Relaxed structures: amorphous SiO2/HfO2 with an oxide layer of 75% Y and 25% Sn

Each slab has the added oxide between SiO2 below and HfO2 above. Learned potentials melted, quenched and relaxed it. DFT then relaxed only its middle, for up to 12 steps.

A slab (Hf24O109Si24Sn2Y6), relaxed in r2SCAN:
165
Lattice="10.5 0 0 0 10.5 0 0 0 29" pbc="T T F"
O 10.183 8.895 5.008
O 0.717 1.18 5.231
O 9.416 6.224 5.279
O 10.373 3.712 5.357
O 7.665 4.291 5.629
O 4.187 0.811 5.726
Si 0.645 10.102 5.703
O 5.076 3.48 5.771
Si 9.2 7.764 5.774
O 7.568 8.087 5.828
O 2.51 2.918 5.908
Si 9.216 4.729 5.933
O 2.205 9.547 5.859
Si 0.905 2.618 6.034
O 4.89 8.663 6.181
Si 3.995 2.358 6.3
O 5.842 6.102 6.338
Si 6.223 4.49 6.377
Si 3.746 9.859 6.4
Si 6.169 7.696 6.637
O 8.25 1.627 6.848
O 10.27 10.38 7.037
O 9.73 7.758 7.309
O 9.373 4.705 7.563
O 0.59 2.769 7.654
O 4.166 2.169 7.92
O 6.368 3.982 7.905
O 3.679 10.112 8.02
Si 7.439 1.322 8.083
Si 9.988 9.17 8.05
O 6.127 0.39 8.202
O 6.428 7.874 8.26
Si 10.389 3.931 8.576
Si 4.596 0.791 8.682
O 0.977 9.071 8.671
O 8.571 9.499 8.727
O 1.012 5.112 8.959
O 7.445 2.205 9.441
Si 6.607 3.607 9.443
Si 7.267 8.641 9.429
O 10.201 3.167 9.99
O 7.571 4.729 10.106
O 4.359 1.088 10.23
O 5.211 3.416 10.234
Si 1.413 8.831 10.243
Si 1.589 5.732 10.325
O 8.032 7.395 10.287
O 3.189 5.931 10.416
O 6.369 9.378 10.522
O 0.948 7.213 10.616
O 2.383 2.723 10.689
O 2.897 9.154 10.662
Si 7.302 6.061 10.952
Si 4.01 2.641 11.102
Si 0.868 3.182 11.135
O 5.706 6.184 11.059
O 0.305 9.475 11.271
O 1.05 4.773 11.541
Si 4.26 5.719 11.621
Y 4.607 9.988 11.793
O 4.019 4.194 12.167
Y 9.765 7.634 12.229
O 0.343 2.23 12.344
O 8.085 6.106 12.37
O 4.17 1.746 12.476
O 8.832 3.736 12.62
O 4.095 6.739 12.884
Y 0.946 10.476 13.146
O 2.96 9.67 13.352
O 8.28 1.522 13.621
Si 9.593 2.544 13.59
Si 8.814 5.027 13.618
O 10.092 6.088 13.767
O 10.08 8.922 13.915
O 5.589 10.245 14.14
Y 3.982 3.085 14.212
O 0.073 1.45 14.512
Si 3.849 6.496 14.479
O 2.27 6.308 14.647
O 9.787 3.865 14.705
O 7.642 5.32 14.728
Sn 7.002 0.902 14.958
O 6.025 2.766 15.034
O 4.636 5.16 14.983
Sn 3.775 9.806 15.111
O 1.947 3.463 15.155
Hf 0.813 5.232 15.357
O 4.395 7.767 15.353
O 3.514 1.32 15.512
O 1.402 10.052 15.646
Hf 10.195 9.004 15.933
O 8.4 10.154 15.91
Hf 6.417 4.56 15.99
Hf 1.3 1.757 16.087
O 10.455 7.025 16.521
O 6.419 0.963 16.96
O 4.29 9.715 17.033
O 10.211 2.409 17.071
O 7.681 3.724 17.297
O 1.452 4.99 17.279
Hf 4.482 1.307 17.502
O 6.072 5.958 17.498
Hf 5.109 7.811 17.496
O 4.593 3.439 17.69
O 2.386 1.345 17.776
O 6.892 8.735 17.913
O 9.929 9.893 17.853
Hf 7.947 0.006 17.988
Si 9.046 3.055 17.981
O 3.403 6.711 17.968
Hf 3.126 4.673 18.493
Hf 0.096 6.056 18.504
O 9.651 4.365 18.721
O 8.345 1.867 18.833
O 9.417 7.521 19.202
Y 6.418 4.367 19.328
O 1.542 8.466 19.299
O 4.402 1.007 19.472
O 4.911 8.133 19.516
O 2.196 3.383 19.593
Hf 10.263 9.274 19.719
Hf 2.479 1.53 19.761
Hf 3.041 7.41 19.837
O 1.579 5.853 19.862
Y 7.225 7.809 19.927
O 4.467 5.278 20.048
O 8.242 9.875 20.02
O 7.738 5.654 20.21
O 1.007 0.322 20.278
O 2.884 1.637 21.847
O 6.383 1.635 21.848
O 9.89 1.64 21.849
O 2.883 6.887 21.846
O 6.387 6.884 21.843
O 9.895 6.889 21.846
O 2.881 4.36 22.044
O 6.383 4.357 22.04
O 9.884 4.36 22.04
O 2.885 9.61 22.047
O 6.384 9.607 22.041
O 9.886 9.61 22.046
Hf 1.135 0.225 22.333
Hf 4.634 0.223 22.332
Hf 8.134 0.222 22.332
Hf 1.133 5.477 22.33
Hf 4.631 5.472 22.326
Hf 8.133 5.472 22.328
Hf 2.88 2.887 23.432
Hf 6.381 2.886 23.432
Hf 9.884 2.889 23.433
Hf 2.885 8.136 23.432
Hf 6.384 8.133 23.43
Hf 9.887 8.138 23.434
O 1.134 1.595 23.805
O 4.632 1.59 23.805
O 8.13 1.591 23.804
O 1.134 6.843 23.806
O 4.635 6.838 23.799
O 8.135 6.84 23.799
O 1.13 4.037 23.859
O 4.632 4.032 23.854
O 8.132 4.033 23.855
O 1.136 9.286 23.862
O 4.636 9.28 23.857
O 8.132 9.282 23.858

A slab (Hf24O109Si24Sn2Y6), relaxed in r2SCAN:
165
Lattice="10.5 0 0 0 10.5 0 0 0 29" pbc="T T F"
O 1.71 0.561 5.031
O 2.025 3.406 5.158
O 2.77 6.049 5.421
O 9.518 6.581 5.411
O 8.828 3.955 5.469
O 4.935 7.755 5.534
O 2.35 8.626 5.539
O 10.242 9.147 5.505
Si 1.447 2 5.752
O 10.325 1.927 5.875
Si 1.227 9.735 5.874
O 7.623 1.511 5.979
Si 3.375 7.465 5.989
Si 2.111 4.739 6.135
O 7.717 8.217 6.085
Si 8.882 2.516 6.246
Si 9.323 7.994 6.193
Si 9.522 5.212 6.253
Si 6.15 8.318 6.505
O 0.576 4.932 6.633
O 5.924 9.937 6.598
Si 6.875 0.625 7.146
O 2.175 1.933 7.209
O 3.033 4.495 7.43
O 1.116 10.161 7.464
O 8.635 5.38 7.621
O 3.365 7.484 7.614
O 9.944 7.774 7.699
O 8.842 2.826 7.844
O 5.944 7.46 7.885
O 8.086 10.448 7.991
O 5.98 1.523 8.138
Si 1.67 0.915 8.361
Si 8.258 4.146 8.596
Si 4.543 7.228 8.704
O 6.67 3.954 8.819
Si 3.511 4.431 8.95
O 2.73 0.086 9.316
Si 5.853 2.665 9.265
O 4.309 3.075 9.344
O 4.424 5.727 9.289
Si 10.405 7.834 9.254
O 1.467 8.178 9.344
O 0.91 1.949 9.42
Si 8.305 10.075 9.57
O 2.174 4.31 9.806
O 4.112 8.321 9.826
O 9.5 9.047 9.851
Si 2.641 9.061 10.025
O 8.776 4.344 10.093
O 10.183 6.478 10.101
O 8.705 1.01 10.206
O 6.977 9.497 10.379
Si 1.361 3.106 10.515
O 6.44 2.254 10.718
Si 9.744 5.234 11.064
Si 7.824 1.693 11.363
O 0.378 4.082 11.395
O 2.294 9.311 11.547
O 2.118 2.392 11.739
Si 6.535 9.718 11.952
O 8.79 2.522 12.329
O 5.003 10.068 12.317
Y 3.081 0.551 12.404
O 7.355 0.55 12.389
O 9.229 5.697 12.49
O 6.973 8.746 13.16
O 3.501 5.057 13.595
Y 1.919 3.61 13.709
O 0.373 9.18 13.901
O 3.307 2.023 14.024
Si 8.674 2.34 13.957
O 2.404 7.344 14.011
O 7.498 3.394 14.352
O 10.068 3.085 14.45
Y 8.913 5.189 14.54
Si 3.599 6.339 14.528
Si 1.758 8.732 14.538
Y 8.793 9.197 14.479
O 2.939 9.888 14.529
Y 5.262 9.527 14.589
O 8.515 0.974 14.774
O 4.925 7.311 14.795
O 8.139 7.057 15.131
O 5.234 0.904 15.687
O 1.696 2.609 15.902
O 0.423 5.12 15.856
Sn 3.378 1.547 15.967
O 3.187 5.851 16.045
O 5.884 5.062 16.137
O 1.437 8.37 16.15
Y 6.461 2.822 16.228
Sn 6.482 7.018 16.253
O 6.818 9.11 16.274
O 9.483 9.525 16.524
Hf 10.436 3.007 16.609
O 8.535 3.919 16.771
O 4.229 3.069 16.997
Hf 1.422 6.427 16.998
O 2.572 0.444 17.575
Hf 4.514 4.96 17.628
Hf 0.62 9.813 17.576
O 10.195 1.262 17.785
Hf 7.926 10.056 17.832
O 7.101 1.401 17.912
O 7.584 6.517 17.91
O 5.156 7.03 17.899
O 10.227 6.312 18.199
O 2.743 5.738 18.414
O 0.07 3.707 18.515
Hf 8.737 4.94 18.501
O 1.444 8.227 18.62
O 6.082 3.991 18.711
O 9.684 9.351 18.995
O 6.895 9.076 19.156
Hf 3.227 0.49 19.526
Hf 6.545 7.239 19.543
O 3.738 9.175 19.605
Hf 10.052 2.116 19.735
Hf 6.711 2.346 19.704
Hf 3.105 7.3 19.745
Hf 10.228 7.567 19.772
O 8.447 3.512 19.882
O 4.941 1.294 20.115
O 1.335 0.99 20.157
O 8.39 1.042 20.193
O 8.443 6.439 20.205
O 4.837 6.355 20.287
O 1.343 6.522 20.392
O 3.127 2.329 21.893
O 6.627 2.336 21.898
O 10.121 2.333 21.887
O 3.136 7.577 21.889
O 6.642 7.584 21.892
O 10.126 7.579 21.884
O 3.132 5.05 22.089
O 6.631 5.056 22.095
O 10.131 5.05 22.085
O 3.134 10.302 22.081
O 6.632 10.306 22.088
O 10.129 10.305 22.077
Hf 1.38 0.917 22.366
Hf 4.882 0.92 22.379
Hf 8.38 0.924 22.372
Hf 1.381 6.163 22.37
Hf 4.882 6.168 22.378
Hf 8.384 6.172 22.374
Hf 3.128 3.579 23.481
Hf 6.629 3.586 23.485
Hf 10.127 3.58 23.477
Hf 3.134 8.831 23.471
Hf 6.637 8.834 23.477
Hf 10.132 8.833 23.467
O 1.372 2.283 23.842
O 1.382 7.536 23.837
O 4.887 7.537 23.847
O 8.392 7.54 23.849
O 4.875 2.286 23.855
O 8.38 2.291 23.851
O 1.379 4.727 23.904
O 4.876 4.729 23.909
O 8.381 4.734 23.906
O 1.383 9.977 23.892
O 4.882 9.977 23.901
O 8.385 9.984 23.899

A slab (Hf24O109Si24Sn2Y6), relaxed in r2SCAN:
165
Lattice="10.5 0 0 0 10.5 0 0 0 29" pbc="T T F"
O 8.546 9.016 5.023
O 9.991 1.163 5.22
O 8.214 6.169 5.253
O 1.482 3.083 5.649
O 9.409 3.753 5.666
O 6.736 4.058 5.849
Si 7.879 7.685 5.787
Si 9.007 10.452 5.775
O 2.165 5.665 5.932
O 6.249 7.796 5.942
O 7.59 0.715 5.992
Si 10.462 2.546 6.009
Si 8.198 4.75 6.096
O 3.49 7.952 6.236
O 4.088 3.887 6.269
Si 2.477 4.132 6.417
O 5.176 10.099 6.458
Si 4.969 8.501 6.68
Si 2.273 7.023 6.83
Si 5.566 3.624 6.897
O 0.841 7.789 6.879
Si 6.334 0.602 7.01
O 9.816 9.944 7.1
O 5.664 2.043 7.21
O 8.616 7.689 7.224
O 10.492 2.224 7.592
Si 10.016 8.405 7.601
O 8.33 4.993 7.713
O 2.137 4.033 8.002
O 5.89 4.426 8.296
O 4.992 8.235 8.269
O 6.987 0.029 8.375
O 2.608 6.528 8.355
Si 7.31 4.896 8.977
Si 2.578 5.119 9.133
Si 0.327 2.44 9.216
O 10.172 8.416 9.185
O 10.067 3.879 9.413
O 6.597 6.282 9.596
O 2.987 9.194 9.63
Si 4.508 8.7 9.704
O 4.004 4.971 9.894
Si 6.746 0.157 9.982
O 1.759 2.494 9.964
O 9.979 1.511 10.296
O 7.55 4.042 10.295
O 1.568 5.093 10.419
O 9.671 6.195 10.431
O 5.392 9.839 10.359
O 6.544 1.614 10.546
Si 5.259 5.93 10.452
Si 10.445 4.817 10.623
Si 10.338 7.653 10.577
O 4.577 7.403 10.75
O 7.928 9.854 10.717
O 1.411 7.595 10.947
Si 2.135 9.044 11.002
O 1.031 10.169 11.011
Si 0.243 0.931 11.626
Hf 6.214 3.204 11.655
O 9.661 8.32 11.843
Y 2.499 3.488 11.937
O 5.521 5.255 11.881
Si 8.663 9.545 12.101
O 4.379 2.495 12.237
O 10.382 4.254 12.164
O 3.091 9.129 12.282
O 9.524 0.339 12.588
O 1.304 1.711 12.588
O 7.501 3.119 13.095
Y 4.22 7.421 13.117
O 2.74 5.468 13.191
O 7.691 8.882 13.203
O 8.197 6.103 13.426
Y 3.374 0.621 13.496
Sn 8.938 4.313 13.536
O 4.946 9.55 13.986
Si 7.918 7.531 14.152
O 6.299 7.48 14.646
O 2.938 2.493 14.773
Si 2.709 5.696 14.808
O 2.857 7.343 14.921
O 2.261 10.178 15.011
O 9.036 7.856 15.217
Si 5.788 8.975 15.207
O 6.024 2.158 15.318
O 9.276 3.404 15.287
O 4.168 5.154 15.333
O 1.439 5.108 15.657
Sn 4.47 3.281 15.839
O 6.958 9.704 16.029
Y 1.198 2.743 16.176
Hf 7.633 2.663 16.401
Hf 2.575 8.94 16.411
O 4.746 8.719 16.482
Y 9.368 9.523 16.549
O 0.452 0.862 17.03
O 0.717 8.366 16.955
O 5.982 3.74 17.214
O 3.095 3.279 17.323
O 8.203 1.044 17.35
Y 0.924 6.214 17.584
O 2.858 7.128 17.737
O 7.719 7.844 17.73
O 2.902 0.061 17.879
Hf 6.138 9.105 17.972
O 8.258 3.782 18.068
O 0.779 3.869 18.289
O 5.915 0.432 18.637
Hf 0.879 0.344 18.917
O 9.652 9.71 18.868
O 9.845 5.971 19.143
Hf 2.888 3.734 19.244
Hf 6.157 3.898 19.165
O 4.55 5.205 19.257
O 4.637 8.759 19.305
Hf 8.159 0.596 19.359
Hf 9.624 3.807 19.429
Hf 3.99 0.435 19.467
O 4.585 2.539 19.488
Hf 3.644 6.991 19.477
Hf 8.39 7.253 19.45
O 9.892 1.792 19.572
O 2.1 1.903 19.851
O 2.068 5.654 19.863
O 7.182 5.694 19.887
O 7.338 9.152 19.903
O 1.976 9.398 19.949
O 7.265 2.346 19.981
O 3.281 0.413 21.53
O 8.533 0.415 21.538
O 3.28 3.917 21.532
O 8.53 3.918 21.538
O 3.282 7.416 21.53
O 8.533 7.414 21.537
O 0.753 0.42 21.729
O 6.005 0.422 21.729
O 0.752 3.92 21.727
O 6.005 3.921 21.73
O 0.754 7.419 21.729
O 6.006 7.421 21.731
Hf 1.868 2.171 22.014
Hf 7.12 2.171 22.021
Hf 1.869 5.67 22.015
Hf 7.12 5.671 22.023
Hf 1.87 9.17 22.015
Hf 7.121 9.171 22.022
Hf 4.532 0.419 23.115
Hf 9.785 0.419 23.122
Hf 4.533 3.92 23.116
Hf 9.785 3.919 23.121
Hf 4.533 7.42 23.116
Hf 9.785 7.419 23.121
O 0.431 2.171 23.543
O 3.238 2.168 23.485
O 5.679 2.17 23.543
O 8.489 2.171 23.494
O 0.433 5.669 23.541
O 3.24 5.671 23.486
O 5.68 5.67 23.544
O 8.49 5.671 23.497
O 0.432 9.171 23.541
O 3.24 9.168 23.488
O 5.679 9.172 23.543
O 8.491 9.167 23.495

A slab (Hf24O109Si24Sn2Y6), relaxed in r2SCAN:
165
Lattice="10.5 0 0 0 10.5 0 0 0 29" pbc="T T F"
O 1.194 2.421 5.122
O 9.444 0.815 5.482
O 3.773 2.955 5.547
O 1.853 4.984 5.505
O 1.628 7.661 5.6
Si 2.246 3.444 5.84
O 3.962 6.274 5.826
O 5.391 8.342 5.756
O 7.312 9.922 5.781
O 5.031 0.62 5.896
Si 0.433 1.247 5.944
O 1.341 10.381 5.901
O 9.752 8.802 6.07
Si 2.404 6.354 6.195
O 6.418 5.698 6.327
Si 0.856 8.887 6.338
Si 8.786 10.09 6.333
Si 5.823 9.786 6.37
Si 4.861 2.137 6.454
O 6.269 3.005 6.466
Si 5.295 6.881 6.47
Si 6.443 4.4 7.319
O 0.125 1.775 7.447
O 2.088 3.343 7.439
O 2.34 6.485 7.824
O 1.108 8.76 7.936
O 8.699 10.322 7.949
O 4.353 1.982 8.005
O 5.719 9.681 7.998
O 5.27 7.155 8.072
O 5.158 4.375 8.315
Si 0.986 2.712 8.427
O 7.704 4.504 8.35
Si 1.553 7.498 8.837
Si 5.941 8.342 8.927
Si 4.511 3.126 9.148
O 0.121 3.906 9.075
O 7.517 8.226 9.139
O 0.367 6.598 9.422
Si 8.307 9.646 9.373
O 1.26 1.584 9.545
Si 7.867 4.365 9.951
O 2.465 8.187 9.988
O 7.289 0.213 10.057
O 7.893 2.752 10.112
O 3.377 3.662 10.106
Si 0.152 5.155 10.105
O 5.109 8.662 10.273
O 9.472 9.184 10.359
O 5.343 2.167 10.563
O 9.132 5.133 10.602
O 6.64 5.049 10.733
Si 7.062 1.59 10.845
O 3.057 0.813 11.004
Si 1.427 0.938 11.007
Si 3.761 8.093 10.961
O 3.985 6.528 11.136
O 1.204 5.016 11.361
O 0.948 9.981 11.533
Si 4.156 1.686 11.766
Si 10.144 9.043 11.846
Hf 3.456 4.814 11.866
O 0.771 1.983 12.048
O 0.023 7.489 12.317
O 7.309 1.481 12.369
Si 6.758 5.174 12.388
O 3.626 8.774 12.468
O 4.914 0.625 12.696
O 3.389 2.804 12.702
O 5.202 4.822 12.757
O 6.906 6.713 12.939
O 7.878 4.212 12.955
O 9.149 9.471 13.034
Sn 0.777 5.82 13.225
O 2.733 5.82 13.497
Si 3.942 10.071 13.485
Y 8.607 2.308 13.847
Sn 1.571 2.116 13.852
O 2.648 0.388 14.021
O 0.575 3.942 14.06
Y 4.98 6.89 14.207
Y 8.572 7.702 14.157
O 4.867 9.417 14.638
O 0.01 1.401 14.784
O 10.168 6.296 14.817
O 5.294 5.045 15.304
O 6.654 7.711 15.381
O 7.671 0.955 15.489
O 8.63 3.684 15.544
Hf 6.623 9.795 15.775
O 8.529 9.027 16.138
Hf 10.211 4.666 16.153
O 1.957 3.95 16.341
O 3.142 6.808 16.426
Y 9.826 0.354 16.543
Hf 3.809 4.897 16.567
Y 6.904 4.068 16.784
O 4.883 3.142 17.276
O 8.665 5.619 17.305
O 1.385 1.312 17.459
Y 7.327 7.394 17.64
O 0.605 9.047 17.601
O 6.03 9.348 17.601
O 5.7 5.834 17.694
O 0.704 5.907 17.703
O 10.139 3.176 17.761
Hf 1.957 7.535 17.923
Hf 1.727 3.34 18.274
O 3.217 9.897 18.33
O 7.248 2.476 18.424
Si 2.225 0.618 18.646
O 3.223 4.814 18.591
O 9.189 0.44 18.738
O 3.127 1.953 19.084
Hf 5.263 2.399 19.125
O 3.557 7.557 19.184
O 8.863 7.659 19.189
Hf 9.011 2.567 19.346
Hf 9.876 5.825 19.306
Hf 4.901 9.243 19.297
Hf 4.734 5.901 19.427
Hf 10.088 9.252 19.364
O 1.152 0.284 19.834
O 5.753 0.53 19.81
O 8.586 4.398 19.777
O 0.872 7.537 19.799
O 6.06 7.582 19.765
O 0.795 4.141 19.851
O 5.749 4.142 19.898
O 4.836 2.335 21.472
O 10.086 2.337 21.471
O 4.834 5.838 21.471
O 10.084 5.839 21.469
O 4.834 9.336 21.47
O 10.085 9.339 21.469
O 2.114 2.33 21.667
O 7.363 2.331 21.667
O 2.113 5.828 21.666
O 7.364 5.829 21.669
O 2.113 9.33 21.666
O 7.363 9.33 21.666
Hf 1 0.58 21.955
Hf 6.25 0.579 21.954
Hf 1 4.08 21.954
Hf 6.25 4.081 21.956
Hf 1.001 7.58 21.953
Hf 6.25 7.58 21.955
Hf 3.586 2.329 23.056
Hf 8.837 2.33 23.056
Hf 3.585 5.829 23.056
Hf 8.837 5.83 23.055
Hf 3.586 9.328 23.054
Hf 8.836 9.33 23.055
O 4.882 0.581 23.427
O 10.132 0.585 23.428
O 4.881 4.084 23.427
O 10.132 4.085 23.425
O 4.881 7.584 23.428
O 10.132 7.585 23.425
O 2.441 0.579 23.481
O 7.691 0.58 23.479
O 2.44 4.078 23.481
O 7.691 4.08 23.483
O 2.441 7.578 23.479
O 7.692 7.58 23.48

A slab (Hf24O109Si24Sn2Y6), relaxed in r2SCAN:
165
Lattice="10.5 0 0 0 10.5 0 0 0 29" pbc="T T F"
O 4.05 3.231 5.077
O 6.595 4.036 5.15
O 1.349 4.02 5.33
O 7.47 6.649 5.34
O 6.12 1.372 5.487
O 5.039 7.69 5.495
O 3.249 5.728 5.56
Si 5.555 2.891 5.662
O 9.084 4.483 5.748
O 6.96 9.418 5.697
Si 2.902 4.169 5.81
Si 7.578 5.099 5.914
Si 6.583 7.89 5.977
O 8.576 0.774 6.168
Si 0.034 3.964 6.314
Si 3.808 7.034 6.324
Si 7.029 0.372 6.423
O 2.605 8.134 6.434
O 0.008 2.388 6.702
O 0.534 10.145 6.666
Si 9.966 0.881 6.979
O 5.448 2.96 7.268
Si 1.488 8.949 7.32
O 2.979 3.756 7.401
O 6.995 5.216 7.45
O 0.316 5.029 7.506
O 6.71 7.757 7.601
O 4.504 6.445 7.698
O 0.514 7.755 7.876
O 6.599 0.377 8.047
Si 4.164 3.02 8.225
Si 6.077 6.374 8.168
O 2.411 9.719 8.405
O 9.461 0.794 8.508
Si 0.559 6.25 8.517
O 3.743 1.508 8.634
O 2.149 6.007 8.915
O 4.878 9.523 9.237
Si 3.537 10.49 9.224
O 4.061 3.982 9.543
Si 6.263 10.354 9.494
O 6.187 6.368 9.746
O 10.331 6.221 9.945
Si 2.978 5.136 9.996
O 7.695 9.847 10.03
Si 8.988 0.374 10.054
O 5.763 1.024 10.518
O 3.25 0.178 10.826
O 8.575 1.754 10.787
O 1.721 4.409 10.867
O 3.831 6.123 10.931
O 9.494 4.176 11.072
Si 0.234 5.163 11.113
O 9.98 10.08 11.075
Si 5.463 6.123 11.184
Si 4.563 0.804 11.6
O 5.976 4.757 11.765
Si 9.157 2.803 11.89
O 4.121 2.221 12.166
O 5.739 7.373 12.183
O 0.078 2.335 12.467
O 0.512 5.835 12.565
Si 9.996 9.586 12.644
O 9.537 8.006 12.765
O 5.177 10.379 12.769
Y 2.086 2.74 12.884
O 7.986 3.189 12.962
O 1.089 9.5 12.98
Y 5.652 3.414 13.26
O 3.608 4.272 13.64
Si 10.225 6.804 13.601
Hf 5.233 8.616 13.568
O 9.193 10.411 13.763
O 2.585 0.804 14.04
O 3.291 8.519 14.067
Si 2.155 9.737 14.131
O 9.082 5.93 14.38
Sn 8.059 4.125 14.842
O 6.306 5.025 14.826
O 0.622 7.378 14.861
O 9.618 2.912 15.094
O 6.881 2.319 15.242
O 1.813 3.534 15.197
Si 3.269 4.292 15.204
O 6.163 8.575 15.244
Y 8.69 0.944 15.599
O 3.378 5.808 15.795
O 1.827 9.573 15.751
O 4.23 3.238 16.028
Sn 2.365 7.587 16.134
Y 2.81 1.275 16.206
O 4.896 0.455 16.403
Hf 0.197 3.736 16.535
Y 9.256 6.885 16.471
O 8.745 4.721 16.733
O 0.664 5.707 16.782
Y 5.554 5.877 16.763
O 0.636 1.791 16.887
Hf 5.907 2.182 17.119
O 4.163 7.998 17.105
Hf 5.92 9.266 17.187
O 7.87 9.971 17.202
O 7.254 7.222 17.367
O 7.931 2.018 17.625
O 6.423 4.095 17.693
O 1.954 7.372 18.117
O 2.02 3.928 18.237
O 2.521 0.682 18.254
O 5.844 0.327 18.738
O 10.142 3.764 18.676
O 4.5 5.623 18.738
O 9.599 6.847 18.691
O 4.6 2.518 18.757
Hf 8.053 3.877 18.846
Hf 0.823 5.771 18.776
Hf 0.956 1.868 18.869
O 10.029 0.644 19.142
O 5.67 8.12 19.086
Hf 8.077 0.529 19.18
Hf 3.737 7.516 19.321
Hf 7.657 7.405 19.378
Hf 3.581 4.049 19.515
Hf 3.972 0.628 19.63
O 7.529 5.527 19.994
O 3.112 9.306 19.996
O 7.64 2.334 20.065
O 2.376 5.826 20.11
O 7.88 9.243 20.079
O 2.532 2.213 20.189
O 3.806 0.506 21.733
O 9.055 0.507 21.727
O 3.803 4.003 21.734
O 9.053 4.004 21.729
O 3.801 7.501 21.728
O 9.05 7.502 21.722
O 1.276 0.506 21.927
O 6.523 0.502 21.924
O 1.273 4.004 21.928
O 6.522 4.001 21.927
O 1.27 7.504 21.917
O 6.521 7.503 21.916
Hf 2.39 2.255 22.218
Hf 7.639 2.252 22.211
Hf 2.387 5.755 22.212
Hf 7.637 5.753 22.206
Hf 2.387 9.253 22.209
Hf 7.637 9.252 22.204
Hf 5.051 0.5 23.318
Hf 10.3 0.502 23.314
Hf 5.051 4.002 23.319
Hf 10.298 4.003 23.317
Hf 5.05 7.5 23.312
Hf 10.298 7.503 23.309
O 6.196 2.25 23.738
O 0.944 2.254 23.741
O 3.753 2.256 23.698
O 9.001 2.255 23.689
O 0.942 5.756 23.735
O 3.751 5.756 23.689
O 6.195 5.754 23.733
O 9 5.758 23.685
O 6.196 9.249 23.734
O 0.945 9.25 23.734
O 3.753 9.251 23.684
O 9.002 9.254 23.679

A slab (Hf24O109Si24Sn2Y6), relaxed in r2SCAN:
165
Lattice="10.5 0 0 0 10.5 0 0 0 29" pbc="T T F"
O 5.556 5.339 5.101
O 2.915 6.08 5.128
O 3.831 10.454 5.141
O 4.749 7.971 5.222
O 6.627 9.704 5.244
O 1.243 9.675 5.375
Si 4.431 6.442 5.606
O 9.223 9.119 5.643
O 7.293 3.114 5.653
Si 5.069 9.499 5.68
O 1.045 4.351 5.762
O 0.517 7.113 5.76
Si 2.395 0.167 5.939
O 1.891 1.73 5.994
Si 1.555 5.878 6.017
O 9.864 2.401 6.065
Si 6.113 4.17 6.099
Si 0.204 8.68 6.152
Si 7.862 9.688 6.321
Si 0.844 2.901 6.498
Si 8.362 2.306 6.631
O 4.822 3.277 6.572
O 8.015 0.734 6.81
O 4.457 6.346 7.221
O 5.171 9.845 7.279
O 6.718 4.893 7.438
O 2.683 10.059 7.425
O 7.599 8.615 7.536
O 1.917 5.953 7.599
O 0.293 8.938 7.759
O 8.348 3.036 8.101
O 0.941 3.118 8.111
Si 4.509 2.993 8.151
Si 3.371 5.82 8.283
Si 4.021 10.445 8.261
O 3.85 1.557 8.35
Si 7.117 3.914 8.682
O 3.652 4.265 8.701
O 5.892 2.909 8.963
Si 7.693 8.677 9.189
Si 0.187 9.109 9.351
Si 1.139 3.392 9.641
O 3.189 6.574 9.709
O 9.13 9.229 9.677
O 0.839 0.033 9.825
O 7.545 7.185 9.787
O 6.633 9.698 9.836
O 4.108 9.867 9.764
O 0.87 7.772 9.965
O 7.401 4.669 10.052
O 1.084 4.957 10.055
O 2.202 2.332 10.311
Si 1.729 6.504 10.431
O 10.407 2.667 10.531
Si 0.954 1.319 10.777
Si 5.37 9.939 10.84
Si 7.644 6.018 10.917
O 5.404 0.809 11.65
O 9.025 5.779 11.694
O 5.283 8.696 11.905
O 1.649 6.287 12.009
O 6.495 6.361 12.065
O 0.886 0.96 12.299
Y 0.122 4.598 12.258
O 7.856 8.601 12.478
O 0.111 8.991 12.639
Si 6.423 7.891 12.747
O 5.612 3.585 12.841
Hf 5.076 1.823 13.36
Si 9.194 8.95 13.372
O 3.206 1.123 13.531
O 1.427 3.111 13.536
Si 1.656 1.454 13.64
Y 1.3 7.607 13.853
Y 5.475 5.183 14.195
O 8.771 10.319 14.169
O 0.441 5.422 14.322
O 6.103 7.591 14.299
O 9.472 7.65 14.345
O 3.285 6.143 14.397
O 6.323 0.838 14.561
Sn 2.345 4.438 14.764
O 0.903 0.804 14.884
O 4.113 3.393 15.019
O 7.522 4.858 15.002
Si 7.818 0.685 15.184
Hf 9.138 5.865 15.347
O 8.385 2.168 15.511
O 1.791 8.471 15.782
Y 6.58 8.171 16.513
Hf 1.171 10.264 16.532
O 7.799 10.279 16.559
O 2.275 4.665 16.666
O 8.527 7.183 16.657
Sn 7.819 3.488 16.898
O 2.814 0.679 16.981
O 9.349 4.766 17.057
O 5.209 6.597 17.226
Y 2.948 6.808 17.2
Y 3.862 3.213 17.381
O 5.984 4.03 17.425
O 0.039 1.189 17.787
O 10.437 9.151 17.919
O 5.348 9.217 17.997
O 4.987 1.534 18.171
Hf 8.843 0.042 18.371
O 7.929 2.15 18.404
O 0.827 6.123 18.386
Hf 9.203 6.668 18.512
O 2.619 8.584 18.549
Hf 3.785 10.385 18.553
O 7.972 8.478 18.688
O 3.483 5.4 18.93
O 2.288 3.07 19.006
Hf 5.632 5.51 19.098
O 7.638 5.7 19.085
Hf 0.837 1.842 19.578
Hf 6.275 1.885 19.63
Hf 1.634 4.918 19.673
Hf 0.983 8.984 19.677
O 7.484 0.196 19.835
O 2.173 0.274 19.757
Hf 6.355 8.95 19.753
O 10.152 0.099 20.133
O 0.032 3.655 20.13
O 5.34 3.665 20.069
O 5.291 7.241 20.132
O 5.021 0.108 20.215
O 10.197 7.43 20.185
O 1.051 1.921 21.802
O 6.301 1.921 21.8
O 1.052 5.421 21.804
O 6.302 5.422 21.801
O 1.055 8.916 21.806
O 6.302 8.919 21.802
O 3.774 1.929 21.995
O 9.023 1.92 21.994
O 3.773 5.431 21.997
O 9.024 5.424 21.998
O 3.774 8.926 21.997
O 9.026 8.92 21.997
Hf 4.889 0.177 22.283
Hf 10.14 0.171 22.284
Hf 4.889 3.679 22.283
Hf 10.139 3.672 22.284
Hf 4.891 7.178 22.286
Hf 10.143 7.172 22.289
Hf 2.304 1.927 23.386
Hf 7.551 1.92 23.384
Hf 2.304 5.427 23.389
Hf 7.554 5.421 23.387
Hf 2.306 8.925 23.39
Hf 7.555 8.92 23.387
O 1.008 0.177 23.759
O 3.45 0.178 23.808
O 6.256 0.175 23.758
O 8.699 0.171 23.808
O 1.008 3.677 23.759
O 3.45 3.679 23.81
O 6.258 3.675 23.758
O 8.699 3.669 23.807
O 1.012 7.172 23.765
O 3.455 7.179 23.816
O 6.262 7.173 23.76
O 8.704 7.173 23.814
